Relaxed crystal structures

Co2FeGe (Fm-3m), relaxed in PBEsol:
{"group": "Fm-3m", "cell": {"a": 5.651}, "sites": [["Co", "8c", 0.25, 0.25, 0.25], ["Fe", "4a", 0, 0, 0], ["Ge", "4b", 0.5, 0.5, 0.5]]}

FeCo (Pm-3m), relaxed in PBEsol:
{"group": "Pm-3m", "cell": {"a": 2.801}, "sites": [["Fe", "1a", 0, 0, 0], ["Co", "1b", 0.5, 0.5, 0.5]]}
